Relaxed structures from a DFT study of an O vacancy near the interface of nitrided SiO2 on the polar faces of 4H-SiC

They can include metastable forms and reference structures, such as a clean host or a free molecule. Learned potentials proposed many of the starting structures, and made any amorphous part.

A periodic cell (C83H3N13O61Si122, charge +1, net moment 1 μB), relaxed in r2SCAN:
282
Lattice="11.0972 0 0 -0.4268 11.089 0 -0.4669 -0.38 26.8402" pbc="T T T"
C 7.997 0.688 0.55
C 2.047 2.046 0.706
C 3.309 7.282 0.697
C 0.23 7.935 0.689
C 10.143 2.922 0.795
C 6.357 6.507 0.762
N 5.021 1.367 0.922
C 1.231 5.047 0.863
N 8.39 8.775 0.887
N 5.421 9.554 0.867
N 2.465 10.238 0.936
N 10.559 10.96 0.894
N 7.111 3.597 0.965
N 4.209 4.275 0.969
N 9.268 5.814 1.002
Si 9.746 1.121 1.317
Si 5.044 7.844 1.295
Si 2.012 8.54 1.336
Si 10.062 9.276 1.297
Si 7.117 9.992 1.264
Si 1.593 0.312 1.364
Si 6.693 1.895 1.359
Si 3.775 2.579 1.367
Si 0.781 3.321 1.425
Si 8.792 4.127 1.433
Si 5.857 4.767 1.439
Si 2.961 5.506 1.428
Si 8.066 7.066 1.41
Si 4.154 10.747 1.366
Si -0.142 6.24 1.472
C 9.696 1.125 3.216
C 6.723 1.849 3.245
C 5.008 7.766 3.206
C 2.007 8.489 3.231
C 10.14 9.23 3.21
C 7.142 10.02 3.189
C 1.591 0.371 3.25
C 3.725 2.584 3.26
C 0.759 3.325 3.291
C 8.845 4.08 3.298
C 5.869 4.82 3.303
C 2.896 5.557 3.294
C -0.106 6.279 3.32
C 7.994 7.049 3.282
C 4.155 10.726 3.252
Si 6.288 0.133 3.883
Si 3.3 0.863 3.895
Si 0.313 1.597 3.888
Si 8.419 2.346 3.893
Si 5.438 3.083 3.903
Si 2.466 3.822 3.915
Si 10.56 4.553 3.925
Si 7.57 5.321 3.925
Si 4.596 6.055 3.91
Si 1.605 6.78 3.912
Si 9.703 7.531 3.91
Si 6.713 8.289 3.867
Si 3.723 8.999 3.87
Si 0.735 9.731 3.877
Si 8.851 10.478 3.85
C 6.285 0.133 5.784
C 3.3 0.869 5.79
C 0.31 1.603 5.78
C 8.422 2.347 5.786
C 5.441 3.089 5.792
C 2.457 3.83 5.799
C 10.558 4.564 5.804
C 7.567 5.32 5.806
C 4.59 6.058 5.797
C 1.598 6.786 5.802
C 9.698 7.532 5.796
C 6.705 8.278 5.775
C 3.721 8.999 5.777
C 0.737 9.732 5.775
C 8.846 10.475 5.757
Si 1.59 0.366 6.401
Si 9.699 1.106 6.396
Si 6.716 1.856 6.418
Si 3.736 2.597 6.414
Si 0.745 3.332 6.411
Si 8.843 4.08 6.41
Si 5.861 4.82 6.425
Si 2.885 5.559 6.419
Si -0.118 6.3 6.414
Si 7.988 7.046 6.422
Si 5.003 7.78 6.421
Si 2.017 8.509 6.425
Si 10.127 9.254 6.414
Si 7.138 9.995 6.409
Si 4.15 10.725 6.415
C 1.59 0.365 8.283
C 9.696 1.105 8.278
C 6.713 1.862 8.31
C 3.739 2.604 8.294
C 0.742 3.337 8.294
C 8.834 4.089 8.285
C 5.854 4.821 8.315
C 2.884 5.563 8.301
C -0.126 6.309 8.293
C 7.987 7.045 8.317
C 4.999 7.777 8.316
C 2.012 8.511 8.326
C 10.125 9.26 8.31
C 7.133 9.994 8.306
C 4.146 10.726 8.314
Si -0.112 -0.105 8.937
Si 7.992 0.629 8.937
Si 5.003 1.367 8.941
Si 2.039 2.08 8.891
Si 10.1 2.838 8.872
Si 7.137 3.593 8.939
Si 1.17 5.096 8.897
Si 9.274 5.806 8.937
Si 6.278 6.547 8.95
Si 8.418 8.773 8.944
Si 4.15 4.328 8.952
Si 3.293 7.28 8.962
Si 0.297 8.023 8.957
Si 5.426 9.495 8.95
Si 2.435 10.236 8.957
C 10.089 2.84 10.725
C -0.109 -0.092 10.847
C 7.991 0.636 10.839
C 4.995 1.37 10.839
C 2.045 2.074 10.755
C 7.141 3.601 10.838
C 1.168 5.112 10.763
C 9.275 5.807 10.844
C 8.417 8.783 10.842
C 4.149 4.333 10.866
C 6.277 6.549 10.85
C 3.281 7.276 10.875
C 0.281 8.024 10.871
C 5.418 9.488 10.856
C 2.425 10.234 10.872
Si 0.735 3.34 11.162
Si 9.711 1.149 11.445
Si 6.702 1.876 11.444
Si 8.868 4.07 11.443
Si 7.992 7.053 11.447
Si 1.59 0.4 11.504
Si 3.705 2.604 11.465
Si 5.868 4.826 11.486
Si 2.848 5.547 11.502
Si -0.118 6.283 11.499
Si 4.988 7.757 11.504
Si 1.985 8.503 11.498
Si 10.118 9.287 11.485
Si 7.123 10.003 11.463
Si 4.142 10.731 11.465
C 0.735 3.338 12.889
C 6.684 1.888 13.319
C 7.998 7.066 13.317
C 9.723 1.181 13.354
C 3.686 2.615 13.378
C 8.903 4.061 13.366
C 5.905 4.836 13.409
C 4.967 7.731 13.435
C 1.964 8.5 13.391
C 10.106 9.325 13.404
C 7.111 10.015 13.358
C 4.135 10.72 13.359
C 1.586 0.426 13.498
C 2.827 5.513 13.452
C -0.127 6.265 13.465
Si 6.252 0.163 13.947
Si 0.358 1.849 13.912
Si 8.405 2.374 13.93
Si 2.213 3.744 13.904
Si -0.373 4.393 13.913
Si 7.664 5.339 13.935
Si 3.682 8.995 13.944
Si 3.325 0.892 14.006
Si 5.418 3.128 13.987
Si 9.674 7.596 13.972
Si 6.698 8.27 13.986
Si 8.8 10.567 13.966
Si 4.556 5.971 14.072
Si 1.569 6.75 14.099
Si 0.709 9.762 14.082
C 0.734 3.309 15.212
H 6.713 8.264 15.469
O 3.615 0.961 15.64
O 8.372 2.223 15.582
O 7.964 5.461 15.554
O 3.481 8.977 15.572
O 8.54 10.769 15.616
N 6.29 0.408 15.703
O 4.574 5.686 15.724
N 9.497 7.799 15.693
N 5.359 3.088 15.754
N 0.713 9.469 15.845
N 1.635 6.841 15.887
Si 7.899 0.79 16.19
Si 5.034 1.454 16.287
H 0.718 3.285 16.301
Si 2.122 8.49 16.308
Si 8.994 6.334 16.442
Si 5.019 4.475 16.726
O 10.369 5.473 16.734
Si 10.455 8.808 16.722
Si 0.616 6.302 17.192
O 6.176 5.068 17.715
O 7.855 0.954 17.801
O 3.924 3.932 17.847
O 8.226 6.765 17.776
O 0.02 7.726 17.755
O 2.571 8.518 17.845
O 4.885 1.49 17.912
O 9.701 9.711 17.869
Si 6.903 6.25 18.523
O 1.189 5.702 18.613
O 5.924 7.526 18.733
O 0.351 0.643 18.803
Si 4.013 2.589 18.752
O 2.535 2.033 19.062
Si 7.607 0.287 19.224
Si 10.031 10.519 19.221
O 6.115 10.18 19.267
Si 2.482 8.888 19.393
O 2.138 10.464 19.506
Si 1.746 0.766 19.626
O 9.053 -0.022 19.822
Si 5.543 8.705 19.758
O 7.494 5.69 19.924
Si 0.722 6.408 20.03
O 3.966 8.748 20.016
O 10.173 6.259 20.118
O 1.442 7.876 20.124
O 4.738 2.769 20.189
O -0.409 9.824 20.562
Si 8.868 5.551 20.755
O 9.084 3.895 20.932
O 1.348 0.893 21.207
O 6.248 8.361 21.16
O 1.214 5.659 21.381
Si 8.092 2.786 21.499
Si 5.177 2.564 21.716
O 6.634 3.334 21.806
Si 0.219 10.647 21.843
O 5.556 1.04 22.118
O 7.631 10.337 22.133
O 8.587 6.127 22.22
O 8.711 1.727 22.489
Si 6.613 9.138 22.514
O 10.546 -0.06 22.84
O 4.085 3.085 22.752
O 1.31 9.883 22.761
Si 8.992 0.192 23.037
Si 1.33 5.763 22.988
O 5.329 9.783 23.232
O 2.353 6.921 23.442
Si 5.317 0.216 23.512
O 1.907 4.345 23.477
Si 7.757 6.571 23.52
O 7.335 8.116 23.485
O 6.447 5.631 23.674
O -0.067 6.061 23.733
O 3.745 0.241 23.769
Si 3.233 3.63 24.024
Si 2.086 10.352 24.119
O 8.588 -0.08 24.58
O 4.628 7.279 24.62
O 6.156 0.851 24.758
O 4.237 4.643 24.776
Si 5.327 5.83 24.827
O 8.68 6.508 24.814
Si 3.039 7.52 24.772
O 2.669 9.072 24.886
O 2.674 2.507 25.038
O 1.557 0.114 25.092
Si 10.167 6.012 25.107
O -0.029 2.122 25.196
O 8.313 2.304 25.307
O 9.993 4.427 25.447
Si 7.606 0.826 25.531
Si 1.454 1.628 25.674
Si 9.761 2.871 25.824
O 2.581 6.714 26.108
O -0.25 7.116 26.116
O 6.147 5.87 26.206
H 0.812 4.673 26.613

A periodic cell (C83H3N13O61Si122, charge +2), relaxed in HSE06:
282
Lattice="11.0972 0 0 -0.4268 11.089 0 -0.4669 -0.38 26.8402" pbc="T T T"
C 8 0.691 0.577
C 2.053 2.057 0.722
C 3.317 7.288 0.707
C 0.231 7.929 0.676
C 10.145 2.926 0.809
C 6.361 6.514 0.767
N 5.02 1.368 0.938
C 1.226 5.05 0.87
N 8.387 8.775 0.902
N 5.42 9.555 0.886
N 2.462 10.239 0.95
N 10.558 10.961 0.906
N 7.109 3.597 0.975
N 4.206 4.276 0.984
N 9.261 5.816 1.014
Si 9.749 1.12 1.337
Si 5.045 7.847 1.32
Si 2.009 8.54 1.345
Si 10.061 9.274 1.302
Si 7.114 9.989 1.285
Si 1.592 0.313 1.374
Si 6.689 1.897 1.378
Si 3.778 2.583 1.388
Si 0.783 3.325 1.442
Si 8.786 4.13 1.448
Si 5.855 4.77 1.446
Si 2.959 5.509 1.437
Si 8.063 7.069 1.43
Si 4.151 10.747 1.384
Si -0.149 6.24 1.478
C 9.691 1.125 3.226
C 5.002 7.765 3.219
C 1.999 8.487 3.235
C 10.135 9.227 3.212
C 7.136 10.019 3.2
C 1.585 0.372 3.256
C 6.716 1.849 3.256
C 3.72 2.584 3.272
C 0.753 3.325 3.3
C 8.838 4.079 3.307
C 5.863 4.822 3.308
C 2.888 5.557 3.3
C -0.113 6.28 3.324
C 7.988 7.048 3.294
C 4.147 10.725 3.262
Si 6.28 0.132 3.889
Si 3.292 0.862 3.901
Si 0.307 1.597 3.894
Si 8.412 2.345 3.899
Si 5.431 3.084 3.909
Si 2.459 3.823 3.921
Si 10.552 4.553 3.929
Si 7.561 5.32 3.931
Si 4.588 6.054 3.916
Si 1.596 6.778 3.916
Si 9.697 7.529 3.915
Si 6.705 8.288 3.877
Si 3.714 8.997 3.875
Si 0.728 9.729 3.878
Si 8.845 10.475 3.853
C 6.272 0.13 5.785
C 3.287 0.866 5.791
C 0.298 1.6 5.78
C 8.408 2.343 5.786
C 5.428 3.087 5.793
C 2.443 3.828 5.801
C 10.545 4.561 5.804
C 7.552 5.315 5.807
C 4.576 6.054 5.799
C 1.584 6.782 5.802
C 9.685 7.528 5.797
C 6.691 8.273 5.778
C 3.707 8.995 5.778
C 0.724 9.727 5.773
C 8.834 10.47 5.755
Si 1.577 0.362 6.394
Si 9.685 1.101 6.388
Si 6.701 1.852 6.414
Si 3.722 2.594 6.411
Si 0.731 3.329 6.408
Si 8.828 4.076 6.405
Si 5.846 4.816 6.423
Si 2.871 5.556 6.418
Si -0.132 6.295 6.41
Si 7.973 7.04 6.418
Si 4.988 7.775 6.419
Si 2.003 8.504 6.421
Si 10.114 9.249 6.408
Si 7.123 9.99 6.403
Si 4.136 10.721 6.411
C 1.57 0.358 8.274
C 9.676 1.097 8.267
C 6.692 1.856 8.302
C 3.719 2.599 8.29
C 0.723 3.333 8.291
C 8.814 4.082 8.278
C 5.832 4.814 8.313
C 2.865 5.557 8.3
C -0.146 6.3 8.288
C 7.966 7.034 8.311
C 4.976 7.768 8.312
C 1.992 8.503 8.32
C 10.106 9.251 8.301
C 7.112 9.986 8.296
C 4.125 10.719 8.308
Si -0.132 -0.113 8.919
Si 7.972 0.621 8.918
Si 4.981 1.36 8.927
Si 2.019 2.073 8.876
Si 10.079 2.831 8.855
Si 7.115 3.586 8.927
Si 4.127 4.322 8.948
Si 1.151 5.092 8.891
Si 9.254 5.797 8.926
Si 6.254 6.539 8.941
Si 0.278 8.013 8.942
Si 8.396 8.762 8.924
Si 5.403 9.485 8.936
Si 2.413 10.228 8.943
Si 3.271 7.273 8.959
C 2.018 2.064 10.737
C 10.065 2.83 10.706
C -0.135 -0.105 10.825
C 7.966 0.625 10.815
C 4.967 1.36 10.823
C 7.115 3.591 10.824
C 1.147 5.107 10.76
C 9.251 5.795 10.834
C 6.246 6.537 10.843
C 8.387 8.768 10.817
C 5.386 9.473 10.839
C 4.12 4.325 10.866
C 3.252 7.267 10.877
C 0.256 8.01 10.854
C 2.394 10.223 10.855
Si 0.71 3.332 11.136
Si 9.684 1.138 11.41
Si 6.676 1.863 11.413
Si 3.674 2.592 11.447
Si 8.843 4.055 11.42
Si 7.962 7.039 11.42
Si 10.088 9.269 11.44
Si 7.093 9.989 11.423
Si 4.111 10.719 11.435
Si 1.561 0.393 11.476
Si 5.84 4.813 11.474
Si 2.822 5.54 11.508
Si -0.144 6.273 11.485
Si 4.958 7.744 11.498
Si 1.954 8.496 11.482
C 0.707 3.332 12.863
C 9.695 1.164 13.317
C 6.656 1.868 13.285
C 8.877 4.039 13.343
C 7.959 7.048 13.292
C 7.077 9.998 13.311
C 4.097 10.704 13.325
C 3.646 2.6 13.358
C 5.877 4.812 13.4
C 4.929 7.715 13.443
C 1.919 8.499 13.385
C 10.067 9.296 13.351
C 1.549 0.421 13.465
C 2.798 5.508 13.486
C -0.16 6.255 13.465
Si 6.216 0.143 13.889
Si 0.323 1.841 13.875
Si 8.374 2.349 13.894
Si 2.176 3.731 13.89
Si -0.405 4.377 13.886
Si 7.639 5.315 13.903
Si 9.63 7.575 13.929
Si 3.641 8.991 13.927
Si 8.773 10.538 13.878
Si 3.291 0.875 13.977
Si 5.382 3.094 13.951
Si 6.665 8.261 13.956
Si 0.647 9.772 14.023
Si 4.543 5.945 14.094
Si 1.532 6.761 14.106
C 0.688 3.291 15.18
H 6.701 8.272 15.438
O 7.976 5.43 15.518
O 8.548 10.685 15.539
N 6.263 0.356 15.647
O 3.584 0.913 15.613
O 8.35 2.159 15.551
O 3.406 9.023 15.556
N 5.324 3.012 15.706
N 9.417 7.792 15.667
O 4.634 5.634 15.756
N 0.586 9.534 15.805
N 1.563 6.935 15.906
Si 7.882 0.708 16.084
Si 5.007 1.393 16.252
H 0.667 3.267 16.268
Si 2.026 8.596 16.276
Si 8.951 6.321 16.427
Si 10.354 8.821 16.638
Si 5.064 4.373 16.707
O 10.349 5.528 16.78
Si 0.562 6.406 17.216
O 7.956 0.594 17.693
O 6.349 4.734 17.658
O 8.135 6.719 17.753
O -0.093 7.837 17.767
O 2.373 8.796 17.818
O 4.889 1.439 17.881
O 3.977 3.893 17.866
O 9.454 9.705 17.961
Si 7.891 10.396 18.534
O 1.21 5.816 18.6
Si 7.049 5.847 18.563
O 0.612 0.344 18.774
Si 4.109 2.557 18.774
O 6.72 9.361 18.77
O 5.926 6.854 19.113
O 2.643 1.996 19.187
Si 2.656 8.927 19.372
Si 10.197 10.423 19.372
O 4.219 8.706 19.644
Si 1.912 0.691 19.728
Si 5.765 8.347 19.655
O 9.153 -0.134 19.806
O 7.914 5.217 19.785
O 2.411 10.467 19.81
Si 0.885 6.455 20.076
O 1.677 7.882 20.141
O 4.904 2.787 20.178
O 10.339 6.343 20.249
O -0.292 9.691 20.672
Si 9.046 5.611 20.861
O 1.289 0.865 21.228
O 6.294 8.412 21.158
O 1.383 5.67 21.393
O 9.336 4.099 21.552
Si 5.277 2.596 21.724
O 6.76 3.357 21.88
Si 0.282 10.6 21.937
Si 8.28 3.042 22.03
O 8.436 6.478 22.049
O 5.633 1.088 22.146
O 7.643 10.378 22.188
Si 6.589 9.199 22.515
O 8.817 1.713 22.604
O 4.163 3.126 22.733
O 1.398 9.893 22.836
O 10.573 -0.146 22.889
Si 1.41 5.782 23.009
Si 9.036 0.148 23.127
O 5.269 9.822 23.166
Si 5.345 0.257 23.52
O 2.017 4.388 23.5
Si 7.747 6.706 23.491
O 2.338 7.001 23.485
O 7.237 8.214 23.576
O 6.521 5.663 23.682
O -0.029 6.007 23.699
O 3.78 0.317 23.802
Si 3.318 3.633 24.036
Si 2.163 10.393 24.19
O 4.651 7.257 24.578
O 8.642 -0.103 24.662
O 8.762 6.58 24.696
O 6.215 0.834 24.763
O 4.348 4.609 24.795
Si 5.385 5.839 24.832
Si 3.084 7.555 24.799
O 2.778 9.121 24.936
O 2.711 2.526 25.037
O 1.595 0.147 25.121
Si 10.201 6.019 25.08
O 0.007 2.171 25.212
O 8.343 2.299 25.307
O 9.952 4.445 25.432
Si 7.638 0.819 25.578
Si 1.486 1.665 25.696
Si 9.78 2.886 25.847
O 2.633 6.745 26.126
O -0.24 7.105 26.115
O 6.174 5.927 26.22
H 0.804 4.671 26.62

A periodic cell (C83H3N13O61Si122, charge +1, net moment 1 μB), relaxed in HSE06:
282
Lattice="11.0972 0 0 -0.4268 11.089 0 -0.4669 -0.38 26.8402" pbc="T T T"
C 7.999 0.688 0.58
C 2.056 2.057 0.724
C 3.31 7.286 0.708
C 0.223 7.928 0.672
C 10.151 2.927 0.814
C 6.363 6.51 0.765
N 5.019 1.367 0.947
C 1.228 5.05 0.878
N 8.384 8.775 0.909
N 5.418 9.556 0.892
N 10.558 10.96 0.913
N 7.108 3.595 0.987
N 4.207 4.275 0.994
N 9.258 5.814 1.025
N 2.461 10.238 0.957
Si 9.746 1.123 1.331
Si 5.044 7.845 1.307
Si 2.004 8.539 1.343
Si 10.059 9.275 1.301
Si 7.114 9.994 1.282
Si 1.591 0.316 1.37
Si 6.692 1.893 1.375
Si 3.777 2.581 1.388
Si 0.784 3.323 1.44
Si 8.789 4.126 1.445
Si 5.856 4.768 1.448
Si 2.959 5.508 1.44
Si 8.061 7.067 1.43
Si 4.15 10.747 1.383
Si -0.151 6.239 1.475
C 9.69 1.124 3.228
C 5 7.763 3.216
C 1.996 8.487 3.238
C 10.133 9.227 3.215
C 7.134 10.018 3.203
C 1.584 0.372 3.258
C 6.715 1.848 3.26
C 3.72 2.584 3.277
C 0.754 3.325 3.304
C 8.837 4.077 3.31
C 5.862 4.821 3.313
C 2.888 5.557 3.306
C -0.114 6.28 3.326
C 7.986 7.048 3.298
C 4.146 10.724 3.265
Si 6.279 0.131 3.889
Si 3.291 0.862 3.901
Si 0.305 1.597 3.893
Si 8.411 2.344 3.898
Si 5.431 3.083 3.909
Si 2.458 3.823 3.923
Si 10.552 4.553 3.927
Si 7.561 5.319 3.93
Si 4.587 6.054 3.915
Si 1.594 6.778 3.915
Si 9.695 7.529 3.914
Si 6.703 8.288 3.874
Si 3.712 8.996 3.872
Si 0.726 9.73 3.877
Si 8.843 10.475 3.852
C 6.27 0.13 5.787
C 3.285 0.866 5.793
C 0.296 1.6 5.783
C 8.407 2.343 5.789
C 5.427 3.087 5.796
C 2.443 3.828 5.805
C 10.543 4.561 5.806
C 7.551 5.315 5.81
C 4.575 6.054 5.801
C 1.582 6.782 5.804
C 9.683 7.528 5.799
C 6.689 8.273 5.779
C 3.705 8.995 5.779
C 0.722 9.728 5.775
C 8.832 10.47 5.757
Si 1.575 0.362 6.394
Si 9.684 1.101 6.388
Si 6.7 1.852 6.414
Si 3.721 2.594 6.411
Si 0.73 3.329 6.408
Si 8.827 4.076 6.405
Si 5.844 4.816 6.423
Si 2.869 5.556 6.418
Si -0.134 6.295 6.41
Si 7.971 7.04 6.417
Si 4.986 7.775 6.419
Si 2.001 8.505 6.42
Si 10.112 9.249 6.407
Si 7.122 9.99 6.403
Si 4.134 10.721 6.41
C 1.569 0.359 8.275
C 9.675 1.097 8.268
C 6.69 1.856 8.304
C 3.717 2.599 8.291
C 0.722 3.334 8.292
C 8.812 4.083 8.279
C 5.83 4.815 8.315
C 2.863 5.558 8.301
C -0.147 6.301 8.289
C 7.964 7.035 8.312
C 4.974 7.769 8.313
C 1.991 8.503 8.321
C 10.104 9.252 8.302
C 7.11 9.986 8.297
C 4.123 10.719 8.309
Si -0.134 -0.112 8.92
Si 7.97 0.622 8.919
Si 4.979 1.36 8.928
Si 2.017 2.074 8.877
Si 10.077 2.832 8.855
Si 7.114 3.587 8.928
Si 4.125 4.323 8.95
Si 1.149 5.092 8.891
Si 9.252 5.798 8.927
Si 6.252 6.539 8.942
Si 0.276 8.014 8.942
Si 8.394 8.763 8.925
Si 5.401 9.486 8.937
Si 2.411 10.229 8.944
Si 3.27 7.273 8.959
C 2.017 2.065 10.739
C 10.063 2.831 10.706
C -0.137 -0.104 10.826
C 7.963 0.626 10.815
C 4.965 1.361 10.824
C 7.112 3.592 10.824
C 1.144 5.108 10.76
C 9.248 5.796 10.834
C 6.244 6.538 10.844
C 8.385 8.769 10.817
C 5.384 9.474 10.84
C 4.118 4.326 10.867
C 3.25 7.268 10.877
C 0.254 8.011 10.854
C 2.393 10.224 10.856
Si 0.708 3.333 11.136
Si 9.682 1.139 11.411
Si 6.674 1.865 11.416
Si 3.672 2.593 11.45
Si 8.841 4.056 11.421
Si 7.96 7.04 11.421
Si 10.087 9.271 11.442
Si 7.09 9.991 11.425
Si 4.109 10.72 11.439
Si 1.559 0.394 11.479
Si 5.838 4.814 11.477
Si 2.819 5.541 11.511
Si -0.146 6.274 11.487
Si 4.955 7.745 11.5
Si 1.951 8.496 11.483
C 0.704 3.334 12.863
C 9.693 1.166 13.315
C 6.653 1.87 13.286
C 8.874 4.04 13.341
C 7.957 7.05 13.29
C 10.066 9.299 13.349
C 7.074 10 13.311
C 4.096 10.706 13.326
C 3.644 2.602 13.359
C 5.875 4.814 13.4
C 4.926 7.715 13.443
C 1.916 8.5 13.382
C 1.547 0.423 13.466
C 2.793 5.509 13.483
C -0.162 6.256 13.463
Si 6.214 0.146 13.896
Si 0.321 1.843 13.876
Si 8.372 2.35 13.895
Si 2.174 3.733 13.891
Si -0.408 4.38 13.888
Si 7.638 5.318 13.905
Si 9.628 7.578 13.933
Si 3.637 8.991 13.928
Si 8.771 10.54 13.878
Si 3.291 0.877 13.982
Si 5.381 3.097 13.959
Si 6.663 8.262 13.956
Si 0.645 9.772 14.028
Si 4.538 5.944 14.098
Si 1.528 6.763 14.11
C 0.685 3.293 15.18
H 6.698 8.273 15.438
O 8.351 2.16 15.55
O 7.98 5.433 15.512
O 8.546 10.689 15.533
N 6.263 0.363 15.649
O 3.587 0.916 15.613
O 3.399 9.024 15.553
N 5.322 3.017 15.708
N 9.415 7.799 15.663
O 4.618 5.63 15.753
N 0.584 9.534 15.803
N 1.559 6.934 15.904
Si 7.883 0.71 16.091
Si 5.006 1.4 16.265
H 0.664 3.269 16.268
Si 2.022 8.594 16.283
Si 8.943 6.332 16.432
Si 10.346 8.829 16.644
Si 5.058 4.377 16.72
O 10.342 5.537 16.775
Si 0.559 6.406 17.223
O 6.344 4.762 17.645
O 7.966 0.591 17.693
O 8.11 6.748 17.734
O -0.089 7.842 17.76
O 2.382 8.788 17.819
O 4.891 1.444 17.887
O 3.976 3.886 17.87
O 9.454 9.702 17.948
Si 7.881 10.39 18.541
O 1.212 5.817 18.596
Si 7.048 5.861 18.573
O 6.698 9.365 18.743
O 0.602 0.335 18.775
Si 4.11 2.556 18.802
O 5.918 6.865 19.119
O 2.631 1.986 19.165
Si 2.651 8.923 19.38
Si 10.195 10.409 19.381
Si 1.904 0.689 19.73
Si 5.762 8.357 19.667
O 4.213 8.704 19.655
O 9.146 -0.178 19.815
O 7.925 5.23 19.758
O 2.405 10.465 19.798
Si 0.868 6.449 20.081
O 1.668 7.877 20.133
O 4.878 2.788 20.199
O 10.336 6.343 20.241
O -0.285 9.685 20.677
Si 9.067 5.538 20.869
O 1.286 0.861 21.228
O 6.31 8.454 21.154
O 1.396 5.673 21.391
Si 8.329 2.801 21.518
O 9.379 4.067 21.489
Si 5.365 2.626 21.738
O 6.815 3.344 21.871
Si 0.271 10.603 21.95
O 8.442 6.459 22.023
O 5.616 1.078 22.139
O 7.656 10.414 22.199
Si 6.627 9.224 22.523
O 8.847 1.78 22.675
O 4.223 3.135 22.759
O 1.403 9.896 22.834
O 10.573 -0.159 22.906
Si 1.428 5.762 23.006
Si 9.04 0.239 23.116
O 5.297 9.82 23.19
Si 5.356 0.261 23.513
O 2.03 4.361 23.48
Si 7.749 6.682 23.452
O 2.382 6.966 23.487
O 7.274 8.206 23.553
O 6.482 5.696 23.667
O 0.003 6.014 23.716
O 3.791 0.298 23.819
Si 3.346 3.633 24.027
Si 2.163 10.39 24.189
O 8.65 -0.081 24.661
O 8.753 6.539 24.674
O 4.656 7.288 24.673
O 6.2 0.835 24.782
O 4.321 4.646 24.82
Si 5.387 5.852 24.841
Si 3.077 7.548 24.815
O 2.739 9.106 24.95
O 2.725 2.534 25.045
O 1.602 0.15 25.128
Si 10.198 6.013 25.068
O 0.01 2.171 25.223
O 8.323 2.312 25.368
O 9.984 4.453 25.475
Si 7.637 0.827 25.562
Si 1.494 1.673 25.686
Si 9.776 2.888 25.837
O 2.59 6.74 26.136
O -0.264 7.112 26.116
O 6.195 5.9 26.228
H 0.803 4.671 26.629
